Relaxed structures from a DFT study of the reaction SiH3N(CH3)2* → SiH2N(CH3)2* + H* on Ni-terminated δ-Ni2Si(100) (axes b < a < c) precovered with 1.3 iPr-amd per nm²

They can include metastable forms and reference structures, such as a clean host or a free molecule. Learned potentials proposed many of the starting structures, and made any amorphous part.

A slab (C16H34N4Ni72Si36), relaxed in rev-vdW-DF2 with the first 48 atoms held:
162
Lattice="13.1821 0 0 -5.6624 11.904 0 0 0 25" pbc="T T F"
Ni -0.02 1.707 6
Ni 10.021 3.691 6
Ni 6.881 5.675 6
Ni 3.74 7.659 6
Ni 0.599 9.643 6
Ni -2.542 11.627 6
Ni 4.464 1.849 6.646
Ni 1.323 3.833 6.646
Ni -1.818 5.817 6.646
Ni 8.223 7.801 6.646
Ni 5.083 9.785 6.646
Ni 1.942 11.769 6.646
Si 8.826 1.8 6.872
Si 5.686 3.784 6.872
Si 2.545 5.768 6.872
Si -0.596 7.752 6.872
Si -3.737 9.736 6.872
Si 6.305 11.72 6.872
Si 2.235 1.8 7.232
Si -0.905 3.784 7.232
Si 9.136 5.768 7.232
Si 5.995 7.752 7.232
Si 2.854 9.736 7.232
Si -0.286 11.72 7.232
Ni 11.055 1.849 7.459
Ni 7.914 3.833 7.459
Ni 4.773 5.817 7.459
Ni 1.632 7.801 7.459
Ni -1.508 9.785 7.459
Ni -4.649 11.769 7.459
Ni 6.571 1.707 8.104
Ni 3.43 3.691 8.104
Ni 0.289 5.675 8.104
Ni -2.851 7.659 8.104
Ni 7.19 9.643 8.104
Ni 4.049 11.627 8.104
Ni 3.47 0.277 8.508
Ni 0.33 2.261 8.508
Ni 10.371 4.245 8.508
Ni 7.23 6.229 8.508
Ni 4.09 8.213 8.508
Ni 0.949 10.197 8.508
Ni 12.169 0.135 9.154
Ni 9.028 2.119 9.154
Ni 5.887 4.103 9.154
Ni 2.747 6.087 9.154
Ni -0.394 8.071 9.154
Ni -3.535 10.055 9.154
Si 4.665 2.165 9.344
Si 1.533 4.151 9.349
Si -1.626 6.133 9.27
Si 7.808 0.184 9.363
Si 8.408 8.118 9.372
Si 5.287 10.087 9.382
Si 1.196 0.148 9.767
Si 11.224 2.136 9.773
Si 8.086 4.126 9.788
Si 4.956 6.112 9.758
Si 1.817 8.078 9.787
Si -1.33 10.071 9.774
Ni 5.568 0.107 9.926
Ni 2.414 2.087 9.926
Ni -0.715 4.08 9.869
Ni 9.313 6.065 9.903
Ni 3.038 10.026 9.931
Ni 6.18 8.026 10.003
Ni 10.035 0.225 10.541
Ni 6.904 2.228 10.529
Ni 3.74 4.19 10.507
Ni 0.624 6.17 10.579
Ni -2.558 8.172 10.572
Ni 7.521 10.133 10.567
Ni 0.01 1.778 11.019
Ni 10.052 3.76 11.029
Ni 3.758 7.734 11.044
Ni 0.647 9.708 11.034
Ni -2.493 11.694 11.015
Ni 6.923 5.762 11.076
Ni -1.837 5.811 11.468
Ni 4.442 1.821 11.574
Ni 1.276 3.841 11.594
Ni 8.241 7.782 11.641
Ni 5.094 9.669 11.631
Ni 1.955 11.761 11.61
Si -0.619 7.729 12.048
Si 6.268 11.674 12.022
Si 5.646 3.717 12.141
Ni 4.715 5.806 12.083
Ni 11.024 1.84 12.191
Si -0.949 3.783 12.152
Ni 7.916 3.805 12.206
Si 9.152 5.765 12.237
Ni 1.624 7.794 12.231
Si -3.77 9.665 12.181
Ni -1.515 9.798 12.185
Ni -4.629 11.787 12.163
Si 2.229 1.833 12.263
Si 2.433 5.695 12.281
Si 2.87 9.73 12.27
Si -0.269 11.726 12.258
Si 8.774 1.719 12.357
Si 6.101 7.694 12.574
Ni 6.534 1.701 12.901
Ni 3.42 3.681 12.867
Ni 4.089 11.585 12.908
Ni 0.095 5.728 12.996
Ni -2.72 7.574 13.016
Ni 7.198 9.75 12.955
H 6.149 5.425 13.967
N 6.121 7.399 14.418
H 0.163 0.404 14.501
H 10.837 0.023 14.633
H 0.066 3.74 14.571
H -1.125 9.968 14.716
N -0.587 5.667 14.781
H -3.385 9.069 14.825
N 6.743 9.598 14.81
C 6.07 5.996 14.907
N -2.135 7.452 14.856
H 4.535 4.507 15.247
H 8.222 5.903 15.211
H 3.908 6.168 15.165
C 6.279 8.445 15.271
C -0.143 4.397 15.433
H -4.391 11.252 15.406
C -5.363 11.763 15.449
H 1.922 5.035 15.55
C 4.739 5.553 15.538
C -1.306 6.586 15.454
H 11.01 3.641 15.61
C -2.653 8.671 15.55
C 5.311 11.455 15.637
C 7.298 5.588 15.721
C -1.579 9.752 15.699
C 6.684 10.774 15.706
H 7.32 4.49 15.807
H 4.488 10.748 15.809
H -2.028 10.685 16.076
C -1.249 3.673 16.21
C 1.205 4.471 16.163
H 0.332 0.6 16.264
H 1.602 3.452 16.293
H 10.897 0.368 16.372
H -0.933 2.636 16.395
H -0.77 9.462 16.386
H 4.739 5.584 16.639
H 7.294 6.003 16.741
C 5.881 8.292 16.721
H 6.821 10.418 16.741
H 9.079 7.567 16.759
C -3.482 8.47 16.832
H 5.494 7.298 16.932
H -4.154 9.336 16.935
C -1.151 6.653 16.964
H 5.093 9.014 16.977
H -1.478 4.128 17.183
H 1.159 4.936 17.159
H -0.332 6.026 17.309
H -0.927 7.681 17.271
H 6.734 8.48 17.39
H -2.071 6.343 17.477
H -2.882 8.415 17.748
